Relaxed surfaces of SO3 (P212121)

Miller indices refer to the conventional cell with roughly a = 6.0 Å, b = 4.1 Å, c = 9.1 Å. A slab's termination, or an adsorbate's site, needn't be the most stable one. Unless it was free, the lattice is the bulk crystal's, which may come from another functional.

A (101) slab (36 O and 12 S atoms), relaxed in r2SCAN:
48
Lattice="4.0761 0 0 0 10.9527 0 0 0 27.4224" pbc="T T F"
O 1.381 1.306 6.799
O 2.721 3.35 7.358
O 0.655 5.839 7.434
S 2.051 2.158 7.697
O 1.35 9.139 7.843
O 3.038 7.448 7.955
O 3.069 1.165 8.493
S 4.057 6.339 8.565
S 2.015 8.38 8.825
O 1.031 2.614 8.889
O 0.999 7.268 9.443
O 3.395 5.565 9.537
S 0.015 1.62 9.684
O 0.684 0.425 10.017
O 2.688 8.893 9.95
O 3.42 2.466 10.586
O 1.388 4.629 11.814
O 2.729 6.666 12.396
O 0.659 9.155 12.434
S 2.063 5.468 12.72
O 1.357 1.512 12.889
O 3.045 10.769 12.967
O 3.08 4.469 13.505
S 4.061 9.649 13.567
S 2.023 0.734 13.856
O 1.042 5.914 13.918
O 3.395 8.871 14.534
O 1.007 10.566 14.455
S 0.025 4.915 14.702
O 2.697 1.228 14.988
O 0.691 3.716 15.026
O 3.426 5.754 15.608
O 1.382 7.917 16.837
O 2.722 9.958 17.406
O 0.65 1.49 17.472
S 2.053 8.763 17.739
O 1.357 4.818 17.885
O 3.038 3.115 17.979
O 3.069 7.769 18.534
S 4.053 2.003 18.598
S 2.019 4.043 18.858
O 1.031 9.217 18.929
O 1 2.935 19.468
O 3.388 1.243 19.58
S 0.013 8.225 19.725
O 2.693 4.544 19.988
O 0.683 7.033 20.064
O 3.419 9.077 20.623

A (001) slab (24 O and 8 S atoms), relaxed in r2SCAN:
32
Lattice="4.0761 0 0 0 5.9854 0 0 0 31.2686" pbc="T T F"
O 2.72 5.714 6.796
S 2.053 5.317 7.971
O 1.383 4.094 8.165
O 1.031 0.571 8.267
O 3.069 5.415 9.241
O 3.416 1.892 9.327
S 0.013 0.673 9.531
O 0.676 0.286 10.712
O 1.357 3.282 11.386
S 2.023 3.667 12.567
O 2.697 4.885 12.772
O 3.044 2.422 12.85
O 1.006 3.558 13.832
O 0.659 1.095 13.911
S 4.061 2.313 14.116
O 3.395 2.698 15.296
O 2.719 5.691 15.973
S 2.053 5.306 17.153
O 1.032 0.566 17.437
O 1.379 4.088 17.357
O 3.07 5.414 18.418
O 3.417 1.892 18.497
S 0.015 0.674 18.702
O 0.681 0.29 19.882
O 1.362 3.279 20.557
S 2.025 3.666 21.738
O 2.699 4.885 21.941
O 3.045 2.422 22.028
O 1.007 3.563 23.001
O 0.655 1.101 23.104
S 4.061 2.324 23.297
O 3.394 2.721 24.472

A (201) slab (48 O and 16 S atoms), relaxed in r2SCAN with the first 26 atoms held:
64
Lattice="4.0761 0 0 0 19.2968 0 0 0 27.16" pbc="T T F"
O 3.07 12.114 11.235
O 0.66 16.915 11.422
O 2.698 8.599 11.825
O 1.032 13.399 12.012
O 3.044 18.335 12.353
O 1.378 3.992 12.49
O 0.681 10.988 12.506
S 0.015 12.23 12.507
S 4.061 17.099 12.643
O 1.357 0.697 12.716
O 3.395 16.096 13.376
S 2.023 18.992 13.448
S 2.053 4.564 13.585
O 2.719 5.805 13.585
O 3.416 12.802 13.601
O 1.006 17.755 13.739
O 3.07 3.394 14.08
O 0.66 8.194 14.267
O 2.698 19.175 14.67
O 1.032 4.679 14.857
O 3.044 9.615 15.198
O 1.378 14.568 15.335
O 0.681 2.268 15.351
S 0.015 3.51 15.352
S 4.061 8.378 15.488
O 1.357 11.274 15.561
O 1.384 2.108 6.781
S 2.055 2.694 7.872
O 2.72 3.935 7.857
O 3.075 1.529 8.372
O 0.666 6.325 8.587
O 1.037 2.815 9.143
O 3.048 7.736 9.517
O 0.688 0.4 9.632
S 0.022 1.641 9.639
O 1.377 12.702 9.646
S 4.068 6.505 9.81
O 1.361 9.396 9.857
O 3.406 5.498 10.54
S 2.026 8.403 10.603
O 3.428 2.211 10.738
S 2.05 13.281 10.738
O 2.717 14.522 10.73
O 1.01 7.166 10.904
O 3.397 7.378 16.225
S 2.023 10.27 16.292
O 3.418 4.083 16.447
S 2.05 15.148 16.428
O 2.719 16.388 16.422
O 1.007 9.037 16.582
O 3.066 13.979 16.934
O 0.653 18.783 17.132
O 2.696 10.452 17.515
O 1.028 15.273 17.696
O 3.043 0.915 18.064
O 0.678 12.867 18.219
S 0.009 14.106 18.203
O 1.36 2.578 18.441
S 4.059 18.97 18.356
O 3.392 17.973 19.093
S 2.026 1.567 19.161
O 3.415 14.693 19.293
O 1.006 0.331 19.445
O 2.696 1.738 20.387

A (102) slab (36 O and 12 S atoms), relaxed in r2SCAN with the first 21 atoms held:
48
Lattice="4.0761 0 0 0 15.0809 0 0 0 25.8045" pbc="T T F"
O 1.378 4.989 10.564
S 4.061 10.303 10.553
O 2.698 13.162 11.048
S 2.053 6.08 11.143
O 1.006 11.464 11.084
O 3.395 9.891 11.724
O 1.032 6.895 12.126
O 3.07 5.396 12.213
O 1.357 2.401 12.615
S 0.015 6.211 13.196
O 3.044 0.828 13.254
O 0.66 14.211 13.29
S 2.023 1.989 13.785
O 3.416 7.302 13.775
O 0.681 5.188 13.898
O 2.719 11.855 14.081
O 1.378 9.74 14.204
S 4.061 15.054 14.193
O 1.006 1.134 14.725
O 2.698 2.832 14.688
S 2.053 10.831 14.783
O 1.384 0.313 6.931
O 2.719 2.435 6.861
S 2.052 1.395 7.536
O 1.03 2.183 8.537
O 3.069 0.684 8.594
O 1.36 12.727 8.97
S 0.012 1.479 9.591
O 0.658 9.46 9.647
O 3.045 11.157 9.616
S 2.023 12.319 10.144
O 3.415 2.561 10.188
O 0.677 0.443 10.277
O 2.722 7.1 10.438
O 3.397 14.645 15.367
O 1.032 11.646 15.764
O 3.07 10.147 15.855
O 1.362 7.134 16.25
S 0.013 10.964 16.837
O 0.653 3.843 16.907
O 3.044 5.548 16.874
S 2.026 6.704 17.416
O 3.418 12.06 17.411
O 0.682 9.946 17.544
S 4.059 4.686 17.813
O 1.006 5.843 18.344
O 2.698 7.535 18.332
O 3.39 4.274 18.982
